Relaxed surfaces of GeIn4STe3 (Pa-3)

Miller indices refer to the conventional cell with roughly a = 12.8 Å. A slab's termination, or an adsorbate's site, needn't be the most stable one. Unless it was free, the lattice is the bulk crystal's, which may come from another functional.

A (210) slab (16 Ge, 64 In, 16 S and 48 Te atoms), relaxed in r2SCAN+rVV10 with the first 54 atoms held:
144
Lattice="12.8484 0 0 0 28.7298 0 0 0 25.8319" pbc="T T F"
S 1.023 11.95 10.966
S 5.401 26.315 10.966
In 3.617 7.726 11.084
In 2.807 22.091 11.084
Ge 5.134 2.296 11.197
Ge 1.29 16.661 11.197
In 10.041 7.001 11.446
In 9.231 21.366 11.446
In 3.506 11.864 11.48
In 2.918 26.229 11.48
Te 7.24 6.415 11.577
Te 12.033 20.78 11.577
Te 9.896 3.138 11.82
Ge 5.134 9.761 11.762
Te 9.377 17.503 11.82
Ge 1.29 24.126 11.762
In 7.142 3.64 12.345
In 0.717 4.979 12.332
In 12.131 18.005 12.345
In 5.707 19.344 12.332
Te 3.472 5.481 12.858
Ge 7.714 13.223 12.916
Te 2.952 19.846 12.858
Ge 11.558 27.588 12.916
Te 0.816 2.204 13.101
Te 5.608 16.569 13.101
In 3.617 1.618 13.232
In 9.343 11.119 13.198
In 2.807 15.983 13.232
In 9.93 25.484 13.198
Ge 11.558 6.323 13.481
Ge 7.714 20.688 13.481
In 10.041 0.893 13.594
In 9.231 15.258 13.594
S 11.825 11.034 13.712
S 7.448 25.399 13.712
Te 7.24 0.437 13.985
Te 2.952 13.216 13.963
Te 12.033 14.801 13.985
Te 3.472 27.581 13.963
In 5.822 9.203 14.286
In 0.602 23.567 14.286
Te 2.224 9.216 14.389
Te 4.2 23.581 14.389
In 12.246 8.677 14.549
In 7.026 23.042 14.549
Te 8.648 8.752 14.621
Te 10.624 23.116 14.621
In 5.707 13.336 14.68
In 0.717 27.7 14.68
S 7.448 4.373 14.754
S 11.825 18.738 14.754
In 9.93 4.835 14.994
In 9.343 19.2 14.994
Ge 7.533 24.942 6.778
In 9.505 8.806 7.24
Te 5.494 28.424 7.233
Te 0.808 14.186 7.274
Ge 9.05 4.259 7.372
Ge 10.268 18.616 7.35
Te 3.06 10.159 7.662
S 11.799 22.58 7.845
In 9.26 23.042 7.759
S 6.99 8.09 7.883
In 3.077 12.866 7.906
Te 2.927 24.575 7.958
In 3.158 27.261 7.981
Te 7.762 11.921 8.104
Te 11.965 26.439 8.209
In 9.095 26.411 8.337
Te 3.693 6.328 8.47
Te 2.496 20.686 8.503
Te 10.708 6.097 8.643
S 11.892 1.399 8.74
In 10.655 11.68 8.693
Te 8.483 20.325 8.659
In 7.393 5.804 8.804
In 0.522 10.641 8.836
S 7.382 15.718 8.759
In 11.897 20.219 8.785
In 5.703 24.904 8.786
In 5.458 20.597 8.931
In 0.816 6.221 8.999
In 9.653 2.258 9.082
In 9.614 16.623 9.083
In 6.904 9.762 9.77
In 12.312 24.151 9.809
S 0.94 3.977 9.998
Te 4.372 14.124 9.999
S 5.412 18.37 9.953
In 5.778 28.691 10.039
In 0.623 14.362 10.108
In 3.481 4.088 10.247
Te 10.664 14.067 10.225
Te 8.608 28.465 10.203
Te 2.163 28.662 10.158
In 7.308 13.821 10.294
In 2.888 18.46 10.26
In 12.107 28.317 10.373
Te 9.647 9.69 10.718
Te 5.649 22.673 10.747
Te 9.522 24.127 10.687
Te 0.708 8.351 10.775
S 5.409 7.08 15.588
S 0.924 21.492 15.663
In 0.682 2.84 15.925
In 12.135 12.585 15.851
Te 8.386 16.667 15.899
Te 2.074 16.966 15.895
In 5.377 17.262 15.924
In 7.257 26.718 15.941
In 7.193 2.274 15.953
Te 10.462 2.231 16.094
Te 4.363 2.637 16.076
In 2.898 6.936 16.074
In 11.978 16.593 16.191
In 3.427 21.346 16.199
Te 5.513 11.066 16.41
Te 0.993 25.481 16.366
S 1.114 0.455 16.734
S 5.249 14.8 16.728
Te 10.005 26.839 16.722
Te 9.53 13.102 16.827
In 2.625 10.658 16.934
In 2.703 14.348 16.854
In 3.661 28.68 16.858
In 3.824 24.952 16.959
In 10.263 24.065 17.269
Ge 1.663 4.913 17.371
In 8.892 8.331 17.433
Te 11.696 9.136 17.441
In 7.124 20.589 17.439
Te 7.399 23.486 17.409
In 12.297 6.338 17.461
Ge 4.769 19.385 17.459
In 6.009 8.429 17.717
Te 9.806 20.074 17.665
In 0.123 22.904 17.721
Te 9.571 5.584 17.795
Ge 1.036 12.542 17.928
Ge 9.993 15.57 17.867
Ge 5.385 26.893 17.911
Te 3.358 8.397 18.683
Te 2.849 22.853 18.729

A (221) slab (24 Ge, 96 In, 24 S and 72 Te atoms), relaxed in r2SCAN+rVV10 with the first 80 atoms held:
216
Lattice="18.1703 0 0 9.0852 27.2555 0 0 0 27.2555" pbc="T T F"
Te 25.106 27.168 11.441
Te 2.149 6.144 11.532
Ge 9.085 8.477 11.477
In 10.723 10.591 11.52
Te 16.292 12.192 11.511
Te 10.963 21.12 11.462
In 16.532 22.721 11.453
Ge 18.17 24.835 11.495
Te 24.862 20.261 11.705
S 10.532 3.993 11.828
In 20.66 8.955 11.844
Ge 20.888 17.873 11.916
In 6.514 9.036 11.96
In 10.641 23.938 11.97
Te 11.75 0.428 12.17
Te 14.51 3.626 12.244
In 18.743 19.303 12.422
In 14.561 19.38 12.536
Te 6.053 11.808 12.598
Te 9.6 17.131 12.59
S 22.713 24.16 12.604
Te 14.623 26.213 12.585
In 10.018 6.306 12.732
In 14.201 6.439 12.692
Te 10.081 13.075 12.759
Ge 13.628 14.831 12.777
In 20.224 15.434 12.791
In 16.199 15.57 12.753
In 4.543 5.484 12.962
Te 13.113 10.148 13.068
In 6.18 1.668 13.183
S 18.17 3.511 13.192
Ge 16.346 7.869 13.198
In 9.085 19.875 13.232
Te 1.511 0.043 13.257
In 22.795 19.097 13.339
S 15.075 21.748 13.287
Te 8.203 23.654 13.414
In 12.071 2.939 13.546
In 18.252 6.023 13.535
In 18.089 12.148 13.721
In 6.099 15.232 13.71
Te 19.053 21.772 13.842
In 22.631 26.329 13.917
Te 16.659 18.127 13.998
S 12.18 23.678 13.969
In 18.17 25.55 14.023
Ge 19.995 10.302 14.058
S 18.17 14.659 14.063
In 11.99 16.503 14.072
Te 5.058 8.022 14.188
In 13.628 12.686 14.293
In 1.972 2.601 14.503
In 16.117 2.737 14.464
Ge 4.543 3.339 14.479
Te 8.089 5.096 14.497
In 8.152 11.864 14.524
In 3.97 11.732 14.563
Te 8.57 1.039 14.665
Te 12.117 6.362 14.657
Te 12.632 19.213 14.67
S 22.713 21.266 14.651
In 12.695 26.045 14.719
In 26.683 26.123 14.834
Te 21.831 14.545 15.012
Te 6.421 17.742 15.086
Ge 15.452 0.298 15.339
In 11.656 9.134 15.296
In 16.614 21.488 15.286
In 15.681 9.216 15.411
S 7.638 14.177 15.428
Te 20.564 25.165 15.551
Te 20.048 5.978 15.745
In 7.447 7.579 15.736
Te 16.021 12.026 15.724
Ge 9.085 9.693 15.778
Te 20.32 18.257 15.815
Ge 9.085 20.59 15.76
In 10.723 22.705 15.803
Te 16.292 24.306 15.794
Ge 18.878 23.421 7.008
Te 11.269 21.425 7.109
Ge 3.174 5.701 7.229
Te 6.838 8.225 7.288
In 12.276 24.371 7.26
Te 15.904 0.533 7.415
In 10.326 12.247 7.354
Te 16.803 5.908 7.459
S 19.498 18.851 7.55
Te 21.196 15.317 7.769
Te 9.748 5.054 7.905
Te 23.479 18.749 7.945
Te 14.424 14.059 8.045
S 5.823 12.425 8.197
Te 11.002 0.112 8.325
Te 20.88 24.72 8.309
Te 15.477 26.829 8.336
In 19.429 7.017 8.436
In 19.233 21.121 8.394
In 16.744 24.296 8.388
In 16.309 3.134 8.475
In 14.989 7.553 8.637
Ge 25.495 23.343 8.592
In 16.759 12.432 8.697
S 9.068 18.765 8.827
In 4.884 7.021 8.886
S 15.313 9.955 8.872
Te 10.645 15.165 8.937
In 6.485 3.033 9.005
In 2.428 3.855 9.023
In 23.728 21.397 9.035
In 19.087 14.039 9.087
In 13.053 20.741 9.096
In 9.185 21.387 9.126
In 8.582 7.256 9.159
In 21.034 17.893 9.198
Te 7.839 11.627 9.252
In 15.002 16.472 9.334
In 27.119 27.242 9.36
S 11.901 11.51 9.541
S 18.464 2.609 9.564
Te 19.016 9.582 9.571
Te 14.291 23.226 9.592
Ge 10.877 25.289 9.584
Ge 13.957 3.25 9.673
In 11.737 4.648 9.703
In 4.764 14.096 9.689
In 13.666 0.67 9.876
In 7.008 17.936 10.059
In 10.898 17.722 10.188
Te 17.141 20.259 10.242
In 13.051 26.76 10.223
Te 12.791 7.306 10.303
Te 17.641 16.268 10.28
Ge 13.467 18.429 10.279
In 17.648 27.154 10.259
S 4.538 9.156 10.379
In 12.662 13.746 10.434
Te 21.241 21.335 10.476
In 8.542 14.051 10.576
Te 3.902 2.32 10.817
Te 6.454 5.58 10.839
In 16.584 9.455 11.069
Ge 6.443 15.549 11.092
In 24.818 24.286 11.066
S 7.814 2.05 11.213
In 20.646 24.016 11.184
Te 20.672 13.027 11.256
Te 15.669 5.144 15.999
S 10.356 16.12 16.043
In 24.78 21.41 16.071
Ge 11.727 2.622 16.163
In 19.757 8.715 16.187
In 20.607 21.14 16.189
Te 11.716 12.591 16.417
Te 14.269 15.85 16.439
In 9.629 4.12 16.68
In 5.508 4.424 16.822
Te 24.184 24.091 16.779
S 13.632 9.014 16.877
Te 18.699 1.902 16.975
Te 5.379 10.864 16.953
In 9.608 18.272 16.996
In 14.204 18.666 17.032
Te 10.114 25.167 17.014
Ge 13.788 26.997 16.976
In 7.272 0.449 17.068
In 11.163 0.234 17.196
In 22.675 17.5 17.38
In 13.406 4.074 17.567
In 6.433 13.522 17.553
Ge 22.384 14.92 17.582
S 6.27 6.66 17.714
Te 17.325 8.588 17.685
S 17.877 15.561 17.691
Ge 16.378 20.137 17.672
Te 12.964 22.2 17.664
In 3.168 1.698 17.921
In 18.306 18.184 17.895
Te 10.331 6.543 18.004
In 15.307 0.277 18.057
In 9.588 10.914 18.097
In 18.07 24.039 18.129
In 17.254 4.131 18.169
In 15.742 14.315 18.233
In 21.698 24.029 18.221
In 14.203 24.685 18.159
Te 7.526 3.005 18.319
In 11.686 15.138 18.251
S 2.858 8.215 18.383
In 13.287 11.15 18.369
S 18.187 26.661 18.428
In 19.582 5.738 18.559
In 21.352 10.617 18.619
Ge 19.93 22.083 18.663
In 16.912 11.153 18.819
In 20.031 15.036 18.78
Te 7.169 18.058 18.931
Te 11.778 18.597 18.92
Te 24.546 20.705 18.946
In 10.512 21.13 18.867
In 26.193 24.305 18.861
S 12.347 5.745 19.059
Te 3.746 4.112 19.21
Te 21.947 26.677 19.31
Te 8.423 13.116 19.35
Te 15.144 2.854 19.487
S 25.928 26.575 19.705
Te 19.538 12.262 19.796
Te 20.437 17.638 19.841
In 7.844 5.923 19.901
Te 11.332 9.945 19.967
Ge 14.996 12.469 20.027
In 14.979 21.055 19.996
Te 15.986 24.001 20.147
Ge 8.377 22.004 20.247

A (210) slab (16 Ge, 64 In, 16 S and 48 Te atoms), relaxed in r2SCAN+rVV10 with the first 56 atoms held:
144
Lattice="12.8484 0 0 0 28.7298 0 0 0 25.3194" pbc="T T F"
Te 5.608 11.055 10.751
Te 9.377 12.641 10.773
Te 0.816 25.42 10.751
Te 9.896 27.006 10.773
S 1.023 0.458 11.024
S 5.401 14.823 11.024
In 2.807 10.599 11.142
In 3.617 24.964 11.142
Ge 1.29 5.169 11.255
Ge 5.134 19.534 11.255
In 3.506 0.372 11.538
In 9.231 9.874 11.504
In 2.918 14.737 11.538
In 10.041 24.239 11.504
Te 12.033 9.288 11.635
Te 7.24 23.653 11.635
Ge 1.29 12.634 11.82
Ge 5.134 26.999 11.82
Te 9.377 6.011 11.878
Te 9.896 20.376 11.878
In 12.131 6.513 12.403
In 5.707 7.852 12.39
In 7.142 20.878 12.403
In 0.717 22.217 12.39
Te 2.952 8.354 12.916
Te 3.472 22.719 12.916
Ge 7.714 1.731 12.974
Ge 11.558 16.096 12.974
Te 5.608 5.077 13.159
Te 0.816 19.442 13.159
In 2.807 4.491 13.29
In 9.93 13.992 13.256
In 3.617 18.856 13.29
In 9.343 28.357 13.256
Ge 7.714 9.196 13.539
Ge 11.558 23.561 13.539
In 9.231 3.766 13.652
In 10.041 18.131 13.652
S 7.448 13.907 13.77
S 11.825 28.272 13.77
Te 2.952 1.724 14.021
Te 12.033 3.309 14.043
Te 3.472 16.089 14.021
Te 7.24 17.674 14.043
In 0.602 12.075 14.344
In 5.822 26.44 14.344
Te 4.2 12.089 14.447
Te 2.224 26.454 14.447
In 7.026 11.55 14.606
In 12.246 25.915 14.606
In 5.707 1.844 14.738
Te 10.624 11.625 14.679
In 0.717 16.209 14.738
Te 8.648 25.989 14.679
S 11.825 7.246 14.812
S 7.448 21.611 14.812
Ge 7.53 13.285 6.837
Ge 11.742 27.65 6.837
Te 2.781 5.241 7.078
Te 3.643 19.606 7.078
Te 1.176 3.027 7.36
Te 5.248 17.392 7.36
Ge 10.375 7.23 7.48
Ge 8.898 21.595 7.48
S 11.739 11.109 7.945
In 9.207 11.417 7.884
S 7.534 25.474 7.945
In 10.065 25.782 7.884
Te 3.008 13.048 7.99
Te 3.416 27.413 7.99
In 3.285 1.348 8.161
In 3.139 15.713 8.161
In 10.144 0.462 8.289
Te 7.285 0.561 8.304
In 9.128 14.827 8.289
Te 11.988 14.925 8.304
In 5.438 9.127 8.43
In 0.986 23.492 8.43
Te 2.17 9.119 8.708
Te 4.254 23.484 8.708
In 12.139 8.71 8.827
Te 8.55 8.764 8.839
In 7.134 23.075 8.827
Te 10.723 23.129 8.839
S 7.388 4.335 8.853
In 5.771 13.227 8.922
S 11.884 18.7 8.853
In 0.653 27.592 8.922
In 9.652 5.189 9.091
In 9.621 19.554 9.091
In 2.894 6.491 9.637
In 3.53 20.856 9.637
In 12.207 12.627 9.936
In 7.065 26.992 9.936
S 5.328 7.029 10.014
S 1.096 21.393 10.014
Te 10.643 2.577 10.105
Te 8.63 16.942 10.105
In 0.582 2.838 10.305
Te 4.3 2.812 10.261
Te 2.124 17.177 10.261
In 5.842 17.202 10.305
In 7.219 2.478 10.423
In 12.053 16.843 10.423
In 9.361 7.648 14.982
In 9.912 22.013 14.982
In 3.552 9.431 15.55
In 2.872 23.796 15.55
In 12.078 1.025 15.91
S 0.989 10.075 15.91
In 7.194 15.39 15.91
S 5.435 24.439 15.91
Te 2.121 5.607 16.002
In 5.724 5.737 15.957
Te 4.303 19.972 16.002
In 0.7 20.101 15.957
Te 8.69 5.122 16.122
In 12.064 5.155 16.144
In 7.208 19.52 16.144
Te 10.583 19.487 16.122
Te 0.895 13.941 16.479
In 3.771 13.975 16.498
In 2.653 28.34 16.498
Te 5.529 28.306 16.479
Te 9.361 1.241 16.804
S 5.299 3.347 16.793
Te 9.912 15.606 16.804
S 1.125 17.712 16.793
In 2.752 3.002 16.935
In 3.672 17.367 16.935
In 7.256 9.201 17.345
In 10.106 12.926 17.295
In 12.017 23.566 17.345
In 9.167 27.291 17.295
Ge 4.918 7.897 17.366
In 11.804 10.663 17.375
Ge 1.507 22.262 17.366
In 7.469 25.028 17.375
Te 7.347 12.048 17.465
Te 11.926 26.413 17.465
Te 9.971 8.437 17.78
Te 9.301 22.802 17.78
Ge 1.059 1.121 17.953
Ge 5.366 15.486 17.953

A (221) slab (24 Ge, 96 In, 24 S and 72 Te atoms), relaxed in r2SCAN+rVV10 with the first 108 atoms held:
216
Lattice="18.1703 0 0 9.0852 27.2555 0 0 0 29.4243" pbc="T T F"
Te 8.57 1.039 11.467
Te 12.117 6.362 11.459
Te 12.632 19.213 11.472
S 22.713 21.266 11.453
In 12.695 26.045 11.521
In 26.683 26.123 11.635
Te 21.831 14.545 11.813
Te 6.421 17.742 11.888
Ge 15.452 0.298 12.141
In 11.656 9.134 12.097
In 16.614 21.488 12.088
In 15.681 9.216 12.213
S 7.638 14.177 12.23
Te 20.564 25.165 12.352
Te 20.048 5.978 12.546
In 7.447 7.579 12.537
Te 16.021 12.026 12.525
Ge 9.085 9.693 12.58
Te 20.32 18.257 12.616
Ge 9.085 20.59 12.562
In 10.723 22.705 12.604
Te 16.292 24.306 12.595
Te 15.777 5.119 12.789
S 10.532 16.107 12.912
In 20.66 21.068 12.929
Ge 11.803 2.731 13.001
In 24.685 21.15 13.044
In 19.727 8.796 13.054
Te 11.75 12.542 13.254
Te 14.51 15.739 13.328
In 9.658 4.161 13.506
In 5.476 4.238 13.621
Te 18.686 1.989 13.675
S 13.628 9.018 13.689
Te 5.538 11.071 13.67
Te 24.224 23.921 13.683
In 7.114 0.428 13.837
In 10.018 18.42 13.816
In 14.201 18.552 13.777
Te 10.081 25.188 13.843
In 11.138 0.292 13.876
Ge 13.628 26.945 13.861
In 22.713 17.597 14.047
Te 13.113 22.262 14.152
In 18.17 4.734 14.317
Te 19.681 12.157 14.342
In 6.18 13.781 14.267
S 18.17 15.624 14.276
Ge 16.346 19.982 14.282
In 13.709 3.955 14.423
S 5.99 6.606 14.371
Te 17.288 8.512 14.498
In 12.071 15.052 14.63
In 18.252 18.136 14.619
In 15.184 0.09 14.794
In 18.089 24.261 14.805
Te 9.967 6.63 14.926
In 13.546 11.187 15.001
Te 7.574 2.985 15.083
S 3.095 8.536 15.053
In 9.085 10.408 15.108
Ge 19.995 22.415 15.142
S 18.17 26.773 15.148
In 2.905 1.361 15.157
Te 23.228 20.135 15.272
In 13.628 24.8 15.378
In 16.117 14.85 15.548
In 20.142 14.714 15.587
Ge 22.713 15.452 15.563
Te 8.089 17.209 15.581
In 22.14 23.845 15.648
In 8.152 23.977 15.608
S 13.628 6.124 15.736
Te 8.57 13.153 15.75
Te 12.117 18.476 15.741
Te 3.547 4.071 15.754
In 21.78 10.903 15.804
In 17.597 10.981 15.918
Te 21.831 26.658 16.096
Te 15.506 2.6 16.17
In 7.529 6.346 16.37
Ge 15.452 12.411 16.423
In 11.656 21.248 16.38
In 15.681 21.329 16.496
S 25.808 26.291 16.512
Te 11.478 10.023 16.635
Ge 18.17 5.449 16.845
Te 20.048 18.091 16.829
In 7.447 19.692 16.82
Te 16.021 24.14 16.808
Te 11.235 3.116 16.899
In 19.808 7.563 16.887
Te 7.207 9.164 16.878
Ge 9.085 21.807 16.863
Te 15.777 17.233 17.072
S 1.447 0.965 17.195
In 11.574 5.926 17.212
In 15.599 6.008 17.327
Ge 11.803 14.844 17.284
In 19.727 20.909 17.337
Te 11.75 24.655 17.537
Te 5.425 0.597 17.611
In 9.658 16.274 17.789
In 5.476 16.352 17.903
Te 15.139 8.779 17.966
Te 18.686 14.103 17.957
S 13.628 21.132 17.972
Te 23.709 23.185 17.953
S 4.604 9.117 7.035
Ge 8.986 8.052 7.758
Te 10.989 20.894 8.099
Te 2.11 6.205 8.256
Ge 21.064 17.917 8.307
Te 6.796 20.189 8.257
In 6.587 9.015 8.546
S 10.347 3.897 8.593
In 2.982 8.865 8.784
Te 11.464 0.103 8.946
In 10.276 10.022 8.859
Te 14.317 3.551 9.058
Ge 13.581 14.892 9.143
Te 9.816 17.142 9.077
Te 9.916 12.837 9.182
In 10.289 23.204 9.245
Te 6.152 11.774 9.389
Te 14.695 26.198 9.359
In 9.944 6.164 9.451
In 19.205 19.14 9.703
Ge 16.4 8.179 9.766
Te 13.016 10.111 9.763
In 20.362 15.894 9.94
In 22.971 19.146 9.851
In 8.977 19.915 9.912
S 18.116 3.561 9.953
In 14.909 19.586 9.994
S 15.337 21.888 9.956
Te 10.597 27.224 10.004
In 14.588 6.25 10.074
S 18.231 14.318 10.104
Te 25.982 23.866 10.101
In 11.776 2.845 10.253
In 3.956 5.566 10.26
In 18.17 6.157 10.293
In 5.949 1.396 10.416
Te 16.791 17.714 10.381
In 12.519 12.853 10.453
In 15.743 14.535 10.636
Te 19.051 21.81 10.679
In 12.148 16.476 10.752
S 12.2 23.649 10.785
In 18.194 25.645 10.828
Te 5.099 8.03 10.926
Ge 20.205 10.218 10.873
In 22.349 26.797 10.897
In 16.022 2.755 11.175
In 8.494 16.107 11.159
In 1.819 2.49 11.252
In 4.09 11.799 11.311
In 8.233 11.886 11.278
In 18.519 12.157 11.278
Ge 4.378 3.255 11.392
Te 8 5.078 11.369
Ge 4.707 11.887 18.032
In 8.737 2.985 18.146
In 4.995 3.343 18.113
In 19.023 3.256 18.146
Te 19.256 10.064 18.055
In 11.234 12.387 18.249
In 7.267 12.652 18.172
In 9.677 26.291 18.266
Te 3.986 7.112 18.499
In 13.991 15.601 18.527
Ge 7.05 4.924 18.551
In 18.146 16.752 18.596
S 24.14 18.748 18.639
Te 17.29 20.588 18.745
In 24.193 25.921 18.673
In 11.512 0.607 18.788
In 14.737 2.289 18.972
In 21.307 13.746 19.009
Te 19.55 24.684 19.044
In 9.086 8.985 19.131
In 5.13 9.576 19.164
In 15.48 12.297 19.171
S 9.024 0.824 19.321
Te 10.359 18.532 19.323
In 12.667 8.892 19.35
Te 7.573 15.173 19.42
In 21.432 22.812 19.43
S 9.139 11.581 19.471
S 21.004 20.51 19.469
In 9.193 22.482 19.513
In 15.978 26.503 19.484
In 13.37 23.251 19.573
Te 14.24 5.031 19.661
Ge 10.856 6.963 19.658
In 17.136 23.258 19.722
Te 2.933 3.368 20.035
In 17.311 8.978 19.973
Te 21.646 16.199 20.065
Te 17.339 2.305 20.243
In 7.882 19.194 20.18
Ge 13.674 0.25 20.281
Te 26.524 25.255 20.348
Te 12.939 11.591 20.367
Te 15.791 15.039 20.479
In 16.98 5.12 20.565
In 6.103 6.277 20.64
S 16.909 11.245 20.832
In 2.498 6.127 20.879
Ge 15.277 24.48 21.117
Te 6.976 8.937 21.168
Te 11.374 22.208 21.168
Te 7.181 21.503 21.326
Ge 18.269 7.09 21.667
S 4.481 6.025 22.389

A (311) slab (24 Ge, 96 In, 24 S and 72 Te atoms), relaxed in r2SCAN+rVV10 with the first 94 atoms held:
216
Lattice="18.1703 0 0 9.0852 30.1321 0 0 0 27.9843" pbc="T T F"
In 12.071 14.909 11.503
Te 6.421 18.751 11.486
In 19.808 29.95 11.643
Te 6.936 6.058 11.746
Ge 4.543 10.126 11.666
S 18.17 15.563 11.661
In 9.085 21.569 11.697
Te 14.143 26.247 11.693
Te 14.623 4.573 11.872
In 20.142 13.991 11.936
In 16.117 14.114 12.006
In 11.138 10.539 12.105
In 7.114 10.662 12.174
Te 12.632 20.081 12.238
In 18.17 3.085 12.413
S 9.085 9.091 12.449
Ge 4.543 14.527 12.444
Te 20.32 18.595 12.364
Te 22.198 28.539 12.417
In 16.532 24.835 12.468
Te 2.665 5.903 12.625
In 15.184 9.745 12.607
Te 16.292 0.951 12.774
In 4.461 3.708 12.891
In 22.713 17.114 12.902
Te 12.745 8.336 13.035
Te 10.596 4.859 13.117
S 16.723 7.781 13.066
S 15.075 22.847 13.066
Te 2.393 1.728 13.213
Te 18.686 11.877 13.169
Ge 11.803 12.877 13.222
Ge 10.91 27.943 13.222
In 12.695 2.938 13.255
In 10.018 17.857 13.324
In 20.741 26.242 13.263
Te 15.139 30.04 13.266
In 8.512 2.912 13.39
In 14.201 17.978 13.39
In 24.766 26.217 13.403
Te 19.053 22.47 13.474
Te 8.089 15.75 13.705
In 18.252 17.087 13.687
S 22.713 21.538 13.684
In 10.641 25.324 13.696
In 21.075 10.381 13.766
Ge 9.085 20.275 13.984
Ge 18.17 26.292 14
In 15.266 6.055 14.219
Te 10.081 0.685 14.279
In 16.614 21.244 14.288
S 22.713 25.029 14.301
In 9.004 29.481 14.297
Te 8.203 24.098 14.51
In 9.658 13.524 14.594
In 20.66 20.351 14.582
In 13.055 28.59 14.594
In 5.476 13.497 14.73
Te 12.117 16.528 14.718
In 6.514 20.326 14.721
In 17.237 28.711 14.66
Ge 6.367 3.559 14.762
Te 17.655 4.559 14.815
Te 15.777 14.708 14.771
Ge 16.346 18.625 14.762
Te 5.425 8.1 14.95
S 19.618 8.654 14.918
Te 7.574 11.576 14.868
S 12.18 23.72 14.918
In 13.709 12.727 15.093
In 22.713 29.453 15.083
Te 20.048 15.484 15.21
In 2.986 6.691 15.377
Te 15.506 10.533 15.359
Ge 13.628 1.908 15.54
S 9.085 7.345 15.535
In 10.723 21.733 15.517
In 18.17 13.351 15.571
Te 23.228 18.029 15.567
Te 25.106 27.973 15.62
Te 14.623 26.487 15.746
In 11.057 5.773 15.81
In 7.032 5.896 15.88
In 2.053 2.321 15.979
In 16.199 2.444 16.048
Te 21.717 11.863 16.112
Te 11.235 10.377 16.238
S 18.17 0.873 16.323
Ge 13.628 6.31 16.318
In 7.447 16.617 16.342
Te 13.113 20.321 16.291
In 18.17 24.999 16.287
In 6.099 1.527 16.481
Te 20.835 27.817 16.499
Te 23.853 24.153 7.05
S 19.912 25.566 7.019
S 3.519 10.255 7.06
S 9.426 23.948 7.728
In 21.124 23.664 7.771
Te 6.183 12.982 7.993
In 2.579 8.489 8.275
Ge 14.013 22.555 8.314
In 11.319 22.267 8.508
In 7.571 22.494 8.455
Te 11.537 26.964 8.517
Te 4.089 6.227 8.568
Te 11.915 14.24 8.689
Te 7.183 8.964 8.793
Ge 10.985 6.146 8.935
In 8.613 11.286 8.924
Te 9.237 20.257 9.045
Te 11.323 10.096 9.185
In 4.107 11.323 9.243
Te 19.962 13.089 9.198
In 19.035 26.312 9.27
Te 0.942 0.601 9.431
Te 15.111 8.223 9.381
In 13.39 24.918 9.353
In 13.327 12.094 9.463
In 23.776 25.453 9.639
In 12.163 18.348 9.676
Ge 18.233 28.881 9.686
S 13.861 29.706 9.663
Te 17.158 24.123 9.772
In 9.555 25.493 9.768
In 2.187 4.441 9.92
Ge 20.907 22.09 9.876
Ge 17.704 4.106 9.979
In 6.41 3.969 10.07
In 10.738 3.806 10.213
In 18.018 11.31 10.206
In 9.158 7.55 10.334
S 4.256 2.924 10.428
Te 8.359 2.105 10.462
Te 19.174 8.76 10.491
In 6.216 13.995 10.547
In 13.023 6.755 10.557
In 17.009 6.631 10.734
Te 16.687 19.705 10.749
In 11.82 28.819 10.72
In 26.291 29.352 10.708
In 14.57 21.636 10.817
In 18.441 21.775 10.756
Te 21.228 24.689 10.772
In 15.736 28.569 10.765
Ge 15.517 11.772 10.929
Ge 25.663 26.783 10.925
S 12.195 1.851 11.004
Te 14.504 16.314 11.069
S 10.417 16.789 11.072
Te 24.863 23.045 11.098
In 4.586 7.522 11.209
Te 8.716 12.955 11.184
In 22.867 20.894 11.248
Te 11.018 23.648 11.379
Te 16.238 22.92 16.606
In 22.559 25.673 16.736
Te 9.455 3.481 16.8
In 13.584 8.914 16.775
Te 3.666 0.122 16.916
Te 20.563 23.523 16.886
S 16.839 29.778 16.912
S 5.975 14.585 16.98
Ge 2.653 4.664 17.055
Ge 19.763 19.785 17.059
In 11.519 17.998 17.219
Te 24.198 21.879 17.212
In 8.814 24.793 17.228
In 12.686 24.931 17.167
Te 10.568 26.863 17.235
In 19.332 9.804 17.25
In 19.135 17.216 17.276
In 15.436 17.748 17.265
In 11.954 2.44 17.437
In 5.147 9.68 17.427
Te 17.167 7.676 17.494
Te 9.812 14.331 17.523
S 13.914 13.512 17.556
In 9.013 8.885 17.65
In 18.323 5.126 17.779
In 7.432 12.63 17.771
In 11.76 12.467 17.915
Ge 18.637 12.33 18.005
In 15.984 11.995 18.064
Ge 24.519 24.478 18.108
In 17.7 21.075 18.216
Te 10.098 22.444 18.213
S 13.394 16.862 18.321
Ge 9.022 17.687 18.298
In 21.65 21.115 18.345
In 15.092 28.22 18.309
In 4.844 4.342 18.521
Te 3.059 8.213 18.603
Te 17.228 15.834 18.554
In 13.865 21.65 18.631
In 14.063 5.112 18.742
In 8.22 20.256 18.714
Te 16.378 3.347 18.786
Te 6.848 6.34 18.8
Te 18.018 26.311 18.939
Ge 7.186 10.29 19.05
In 9.557 5.15 19.061
Te 10.987 7.471 19.192
Te 6.255 2.196 19.295
Te 14.081 10.209 19.417
Te 15.719 19.603 19.467
In 19.685 24.074 19.53
In 15.936 24.301 19.476
In 15.591 7.947 19.709
Ge 13.242 24.013 19.67
Te 11.987 3.453 19.991
In 24.302 22.903 20.214
S 17.83 22.62 20.257
S 14.651 6.181 20.924
Te 21.573 22.414 20.935
S 7.344 21.002 20.965
